Relaxed crystal structures

La2AlSb4 (P-4m2), relaxed in r2SCAN+rVV10:
{"group": "P-4m2", "cell": {"a": 4.389, "c": 10.658}, "sites": [["La", "2g", 0, 0.5, 0.2639], ["Al", "1a", 0, 0, 0], ["Sb", "1c", 0.5, 0.5, 0.5], ["Sb", "1d", 0, 0, 0.5], ["Sb", "2g", 0, 0.5, 0.8505]]}

La4Cu5Sb8 (P4mm), relaxed in r2SCAN+rVV10:
{"group": "P4mm", "cell": {"a": 4.404, "c": 20.904}, "sites": [["La", "1a", 0, 0, 0], ["La", "1a", 0, 0, 0.4888], ["La", "1b", 0.5, 0.5, 0.2429], ["La", "1b", 0.5, 0.5, 0.7414], ["Cu", "1a", 0, 0, 0.8019], ["Cu", "2c", 0.5, 0, 0.1197], ["Cu", "2c", 0.5, 0, 0.6146], ["Sb", "1a", 0, 0, 0.191], ["Sb", "1a", 0, 0, 0.6827], ["Sb", "1b", 0.5, 0.5, 0.0472], ["Sb", "1b", 0.5, 0.5, 0.5432], ["Sb", "2c", 0.5, 0, 0.3664], ["Sb", "2c", 0.5, 0, 0.8727]]}

LaCuSb2 (P4/nmm), relaxed in r2SCAN+rVV10:
{"group": "P4/nmm", "origin": 2, "cell": {"a": 4.36, "c": 10.412}, "sites": [["La", "2c", 0.25, 0.25, 0.2503], ["Cu", "2b", 0.75, 0.25, 0.5], ["Sb", "2a", 0.75, 0.25, 0], ["Sb", "2c", 0.25, 0.25, 0.6445]]}

ZrGeSb (P4/nmm), relaxed in r2SCAN+rVV10:
{"group": "P4/nmm", "origin": 2, "cell": {"a": 3.809, "c": 8.672}, "sites": [["Zr", "2c", 0.25, 0.25, 0.2495], ["Ge", "2a", 0.75, 0.25, 0], ["Sb", "2c", 0.25, 0.25, 0.6104]]}

Zr2Ge2SbTe (P4mm), relaxed in r2SCAN+rVV10:
{"group": "P4mm", "cell": {"a": 3.845, "c": 8.623}, "sites": [["Ge", "2c", 0.5, 0, 0], ["Zr", "1a", 0, 0, 0.2514], ["Sb", "1b", 0.5, 0.5, 0.3772], ["Zr", "1b", 0.5, 0.5, 0.7509], ["Te", "1a", 0, 0, 0.6159]]}

Ti5Si2Sb2 (Cmce), relaxed in r2SCAN+rVV10:
{"group": "Cmce", "cell": {"a": 13.412, "b": 6.855, "c": 6.788}, "sites": [["Ti", "4a", 0, 0, 0], ["Ti", "16g", 0.1212, 0.1645, 0.3313], ["Si", "8f", 0, 0.1272, 0.6258], ["Sb", "8d", 0.2092, 0, 0]]}

Li4Hg3Sb (I4/mmm), relaxed in r2SCAN+rVV10:
{"group": "I4/mmm", "cell": {"a": 4.862, "c": 12.702}, "sites": [["Li", "8g", 0, 0.5, 0.1223], ["Hg", "2a", 0, 0, 0], ["Hg", "4e", 0, 0, 0.2493], ["Sb", "2b", 0, 0, 0.5]]}

Li4Hg3Sb (Im-3m), relaxed in r2SCAN+rVV10:
{"group": "Im-3m", "cell": {"a": 6.643}, "sites": [["Sb", "2a", 0, 0, 0], ["Hg", "6b", 0, 0.5, 0.5], ["Li", "8c", 0.25, 0.25, 0.25]]}
